Relaxed point defects in Cs4Cd6OS7 (P1)

Each is one defect in a periodic cell, named by the atoms that it adds and removes. Nearby atoms may have rearranged, and its site needn't be the most stable one. Unless it was free, the lattice is the bulk crystal's, which may come from another functional.

One Cd vacancy (Cd23Cs16O4S28), relaxed in r2SCANh:
71
Lattice="9.3153 5.9062 6.9667 -6.0839 11.5998 0.0103 -9.541 -6.0117 7.3493" pbc="T T T"
S -1.008 7.285 1.997
S -1.909 1.605 2.158
S -7.415 7.304 2.173
S -4.202 9.959 2.204
O 1.248 3.78 2.4
O -5.067 3.917 2.643
Cd 0.346 5.55 3.217
Cd 0.557 9.031 3.286
Cd 2.999 3.29 3.516
Cd -0.016 2.358 3.589
Cd -3.236 3.427 3.629
Cd -6.084 5.613 3.568
Cd -2.768 8.158 3.567
Cd -2.773 11.504 3.64
Cd -3.194 -0.004 3.687
Cd -6.346 2.4 3.674
Cd -9.205 8.23 3.679
Cd -6 9.01 3.667
S 2.434 7.151 4.025
S -1.242 4.334 4.916
S -7.74 4.226 4.987
S -4.613 7.195 4.99
S -1.249 9.824 4.96
S 1.886 13.297 4.997
S 1.781 1.389 5.063
S 4.709 4.156 5.113
S -11.007 7.239 5.122
S -7.816 10.003 5.104
S -4.516 1.541 5.218
Cs 4.885 13.308 6.907
Cs -1.34 1.38 7.038
Cs 1.696 4.395 7.087
Cs 4.572 7.399 7.079
Cs 1.802 10.29 7.081
Cs 1.732 16.129 7.097
Cs -7.777 1.392 7.162
Cs -4.292 10.133 7.221
Cs -1.29 12.927 7.183
Cs -11.08 -1.564 7.252
Cs -10.846 4.324 7.29
Cs -4.83 4.383 7.295
Cs -1.846 7.088 7.328
Cs -7.926 7.231 7.253
Cs -4.609 -1.52 7.411
Cs -8.08 -4.45 7.492
S -7.739 4.439 9.113
S 1.608 1.55 9.201
S 4.754 4.278 9.228
S 1.13 7.361 9.158
S -5.142 7.446 9.287
S -1.798 4.025 9.362
S -11.229 7.178 9.391
O -2.108 9.884 9.61
O -8.466 9.784 9.803
S -5.489 1.225 10.014
Cd -0.289 9.229 10.541
Cd -0.283 5.741 10.646
Cd -0.237 2.366 10.714
Cd 2.974 3.292 10.706
Cd -3.357 8.358 10.749
Cd -6.582 9.193 10.704
Cd -3.104 11.525 10.67
Cd -6.35 5.649 10.823
Cd -9.481 8.067 10.899
Cd -3.471 -0.332 10.954
Cd -3.598 3.105 10.965
S 1.119 4.182 12.132
S -1.508 7.393 12.121
S -4.73 10.163 12.133
S -2.028 1.361 12.166
S -4.929 4.414 12.513
